Relaxed surfaces of Ta2Al4C5 (R-3m)

Miller indices refer to the conventional cell with roughly a = 3.3 Å, c = 40.2 Å. A slab's termination, or an adsorbate's site, needn't be the most stable one. Unless it was free, the lattice is the bulk crystal's, which may come from another functional.

A (01-15) slab (16 Al, 20 C and 8 Ta atoms), relaxed in PBEsol:
44
Lattice="3.2559 0 0 1.6279 14.1555 0 0 0 25.885" pbc="T T F"
Al 3.256 3.034 7.632
C 3.256 4.932 7.888
C 1.628 1.948 8.151
Al 3.256 6.795 8.538
Ta 3.256 0.439 8.847
Al 1.628 4.817 8.907
C 3.256 13.173 9.054
C 1.628 7.212 9.465
Ta 1.628 11.803 9.663
C 3.256 10.255 9.895
Al 1.628 2.324 10.231
Al 1.628 9.045 10.205
C 1.628 4.16 10.744
C 3.256 1.169 10.827
Al 1.628 6.233 11.245
Ta 3.256 13.727 11.309
C 1.628 12.274 11.667
Al 3.256 4.165 11.795
Ta 3.256 10.81 12.103
C 3.256 6.23 12.336
C 1.628 9.199 12.399
Al 3.256 1.423 12.936
Al 3.256 8.052 12.949
C 1.628 0.276 13.486
C 3.256 3.246 13.549
Ta 1.628 12.82 13.782
Al 3.256 5.31 14.09
C 3.256 11.356 14.218
Al 1.628 3.242 14.64
Ta 1.628 9.903 14.576
C 1.628 5.315 15.141
C 3.256 8.306 15.058
Al 1.628 0.43 15.68
Al 1.628 7.151 15.654
C 1.628 13.376 15.99
Ta 3.256 11.827 16.222
C 1.628 2.263 16.42
C 1.628 10.458 16.831
Al 1.628 4.658 16.978
Ta 3.256 9.036 17.038
Al 3.256 2.68 17.347
C 1.628 7.527 17.734
C 3.256 4.543 17.997
Al 3.256 6.441 18.253

A (0001) slab (4 Al, 5 C and 2 Ta atoms), relaxed in PBEsol:
11
Lattice="3.2559 0 0 -1.6279 2.8197 0 0 0 26.3916" pbc="T T F"
Al 0 0 7.536
C 0 1.88 7.768
Al 0 1.88 9.711
C 0 0 10.637
Ta 1.628 0.94 12.008
C 0 1.88 13.196
Ta 0 0 14.384
C 1.628 0.94 15.755
Al 0 1.88 16.68
C 0 1.88 18.624
Al 1.628 0.94 18.856
